Relaxed structures: Fm-3m NaCl(100) on P4/nmm ThOSe(001)

5 cells of NaCl(100) on 5 of ThOSe(001), with [03-1] along [120]; the film is strained by +2.7% and +2.7% in the plane and −0.9% along its normal. The learned potential PET-MAD placed the film on the substrate, for up to three pairs of terminations. DFT then relaxed up to 6 Å on each side of the interface, with the rest of the substrate held and the rest of the film rigid, and the same atoms of each slab alone.

The interface (35 Cl, 35 Na, 40 O, 40 Se and 40 Th atoms), relaxed in r2SCAN+rVV10:
190
Lattice="4.0301 8.0601 0 -8.0601 4.0301 0 0 0 60.48" pbc="T T F"
Se -6.048 4.033 7.242
Se -2.018 4.033 7.242
Se 2.012 4.033 7.242
Se -2.018 8.063 7.242
Se 2.012 8.063 7.242
Th 0 2.014 8.526
Th -4.03 6.044 8.526
Th 0 6.044 8.526
Th -4.03 10.074 8.526
Th 0 10.074 8.526
O -2.012 2.016 9.821
O -8.057 4.029 9.82
O -4.027 4.029 9.82
O 0.004 4.029 9.82
O -6.042 6.046 9.821
O -2.012 6.046 9.821
O 2.018 6.046 9.821
O -4.027 8.059 9.82
O 0.003 8.059 9.82
O -2.012 10.076 9.821
Th -6.045 4.032 11.143
Th -2.015 4.032 11.143
Th 2.015 4.032 11.143
Th -2.015 8.062 11.143
Th 2.015 8.062 11.143
Se -4.03 2.015 12.35
Se 0 2.015 12.35
Se -4.03 6.045 12.35
Se 0 6.045 12.35
Se -4.03 10.075 12.35
Se -6.045 4.03 14.292
Se -2.015 4.03 14.292
Se 2.015 4.03 14.292
Se -2.015 8.06 14.292
Se 2.015 8.06 14.292
Th -4.03 2.015 15.516
Th 0 2.015 15.516
Th -4.03 6.045 15.516
Th 0 6.045 15.516
Th -4.03 10.075 15.516
O 0 0 16.842
O -2.015 2.015 16.842
O -4.03 4.03 16.842
O 0 4.03 16.842
O -6.045 6.045 16.842
O -2.015 6.045 16.842
O 2.015 6.045 16.842
O -4.03 8.06 16.842
O 0 8.06 16.842
O -2.015 10.075 16.842
Th -6.045 4.03 18.168
Th -2.015 4.03 18.168
Th 2.015 4.03 18.168
Th -2.015 8.06 18.168
Th 2.015 8.06 18.168
Se -4.03 2.015 19.392
Se 0 2.015 19.392
Se -4.03 6.045 19.392
Se 0 6.045 19.392
Se -4.03 10.075 19.392
Se -6.045 4.03 21.334
Se -2.015 4.03 21.334
Se 2.015 4.03 21.334
Se -2.015 8.06 21.334
Se 2.015 8.06 21.334
Th -4.03 2.015 22.558
Th 0 2.015 22.558
Th -4.03 6.045 22.558
Th 0 6.045 22.558
Th -4.03 10.075 22.558
O 0 0 23.884
O -2.015 2.015 23.884
O -4.03 4.03 23.884
O 0 4.03 23.884
O -6.045 6.045 23.884
O -2.015 6.045 23.884
O 2.015 6.045 23.884
O -4.03 8.06 23.884
O 0 8.06 23.884
O -2.015 10.075 23.884
Th -6.045 4.03 25.21
Th -2.015 4.03 25.21
Th 2.015 4.03 25.21
Th -2.015 8.06 25.21
Th 2.015 8.06 25.21
Se -4.03 2.015 26.433
Se 0 2.015 26.433
Se -4.03 6.045 26.433
Se 0 6.045 26.433
Se -4.03 10.075 26.433
Se -6.045 4.03 28.375
Se -2.015 4.03 28.375
Se 2.015 4.03 28.375
Se -2.015 8.06 28.375
Se 2.015 8.06 28.375
Th -4.031 2.015 29.602
Th -0.003 2.014 29.59
Th -4.029 6.042 29.591
Th -0.001 6.049 29.59
Th -4.026 10.076 29.591
O 0 0 30.909
O -2.008 2.018 30.896
O -4.032 4.037 30.895
O 0.003 4.037 30.914
O -6.052 6.047 30.913
O -2.013 6.045 30.91
O 2.023 6.043 30.913
O -4.032 8.052 30.912
O 0.003 8.053 30.895
O -2.022 10.072 30.895
Th -6.046 4.027 32.23
Th -2.018 4.031 32.228
Th 2.016 4.03 32.206
Th -2.011 8.059 32.231
Th 2.016 8.064 32.229
Se -4.033 2.016 33.464
Se -0.032 2.024 33.527
Se -4.039 6.013 33.525
Se 0.012 6.078 33.526
Se -3.998 10.063 33.524
Cl -6.358 5.19 36.639
Cl -3.127 7.702 36.635
Na -1.153 1.622 36.73
Cl -0.802 4.388 36.654
Na -3.589 4.84 36.73
Cl 2.418 6.895 36.65
Na -0.345 7.248 36.727
Na -2.783 10.468 36.728
Cl -3.977 2.017 36.848
Na -5.997 8.059 36.765
Na -0.772 4.425 39.439
Na -6.388 5.222 39.435
Na 2.457 6.865 39.438
Na -3.157 7.668 39.433
Cl -1.134 1.611 39.47
Na -3.974 2.014 39.504
Cl -3.579 4.862 39.468
Cl -0.356 7.231 39.469
Cl -5.995 8.058 39.45
Cl -2.797 10.478 39.467
Na -1.162 1.613 42.219
Cl -3.983 2.016 42.219
Cl -0.759 4.434 42.219
Na -3.58 4.837 42.219
Cl -6.401 5.24 42.219
Cl 2.466 6.852 42.219
Na -0.355 7.255 42.219
Cl -3.176 7.658 42.219
Na -5.998 8.061 42.219
Na -2.774 10.479 42.219
Cl -1.162 1.613 44.971
Na -3.983 2.016 44.971
Na -0.759 4.434 44.971
Cl -3.58 4.837 44.971
Na -6.401 5.24 44.971
Na 2.466 6.852 44.971
Cl -0.355 7.255 44.971
Na -3.176 7.658 44.971
Cl -5.998 8.061 44.971
Cl -2.774 10.479 44.971
Na -1.162 1.613 47.723
Cl -3.983 2.016 47.723
Cl -0.759 4.434 47.723
Na -3.58 4.837 47.723
Cl -6.401 5.24 47.723
Cl 2.466 6.852 47.723
Na -0.355 7.255 47.723
Cl -3.176 7.658 47.723
Na -5.998 8.061 47.723
Na -2.774 10.479 47.723
Cl -1.16 1.611 50.465
Na -3.969 2.022 50.495
Na -0.745 4.441 50.495
Cl -3.579 4.835 50.465
Na -6.387 5.247 50.495
Na 2.48 6.859 50.495
Cl -0.354 7.253 50.465
Na -3.163 7.665 50.495
Cl -5.997 8.059 50.465
Cl -2.772 10.478 50.465
Na -1.156 1.614 53.178
Na -3.574 4.838 53.178
Na -0.35 7.256 53.178
Na -5.992 8.062 53.178
Na -2.768 10.48 53.178
Cl -3.978 2.014 53.279
Cl -0.754 4.432 53.279
Cl -6.396 5.238 53.279
Cl 2.47 6.85 53.279
Cl -3.172 7.656 53.279

The strained slab of Fm-3m NaCl(100) alone (35 Cl and 35 Na atoms), relaxed in r2SCAN+rVV10:
70
Lattice="4.0301 8.0601 0 -8.0601 4.0301 0 0 0 30.24" pbc="T T F"
Cl -3.983 2.015 6.815
Cl -0.752 4.434 6.816
Cl -6.398 5.244 6.813
Cl 2.471 6.85 6.811
Cl -3.174 7.657 6.812
Na -1.149 1.607 6.914
Na -3.578 4.841 6.912
Na -0.348 7.25 6.918
Na -5.997 8.067 6.921
Na -2.762 10.47 6.918
Cl -1.162 1.611 9.624
Na -3.984 2.022 9.591
Na -0.757 4.433 9.588
Cl -3.581 4.836 9.625
Na -6.397 5.24 9.591
Na 2.464 6.857 9.588
Cl -0.358 7.257 9.623
Na -3.174 7.66 9.588
Cl -5.999 8.065 9.627
Cl -2.777 10.482 9.622
Na -1.164 1.615 12.369
Cl -3.985 2.018 12.369
Cl -0.761 4.436 12.369
Na -3.582 4.839 12.369
Cl -6.403 5.242 12.369
Cl 2.463 6.854 12.369
Na -0.358 7.257 12.369
Cl -3.179 7.66 12.369
Na -6 8.063 12.369
Na -2.776 10.481 12.369
Cl -1.164 1.615 15.121
Na -3.985 2.018 15.121
Na -0.761 4.436 15.121
Cl -3.582 4.839 15.121
Na -6.403 5.242 15.121
Na 2.463 6.854 15.121
Cl -0.358 7.257 15.121
Na -3.179 7.66 15.121
Cl -6 8.063 15.121
Cl -2.776 10.481 15.121
Na -1.164 1.615 17.873
Cl -3.985 2.018 17.873
Cl -0.761 4.436 17.873
Na -3.582 4.839 17.873
Cl -6.403 5.242 17.873
Cl 2.463 6.854 17.873
Na -0.358 7.257 17.873
Cl -3.179 7.66 17.873
Na -6 8.063 17.873
Na -2.776 10.481 17.873
Cl -1.163 1.614 20.615
Na -3.971 2.025 20.645
Na -0.747 4.443 20.645
Cl -3.581 4.838 20.615
Na -6.389 5.249 20.645
Na 2.477 6.861 20.645
Cl -0.357 7.256 20.615
Na -3.165 7.667 20.645
Cl -5.999 8.062 20.615
Cl -2.775 10.48 20.615
Na -1.158 1.616 23.328
Na -3.576 4.84 23.328
Na -0.352 7.258 23.328
Na -5.994 8.064 23.328
Na -2.77 10.482 23.328
Cl -3.981 2.017 23.429
Cl -0.757 4.435 23.429
Cl -6.399 5.241 23.429
Cl 2.468 6.853 23.429
Cl -3.175 7.659 23.429
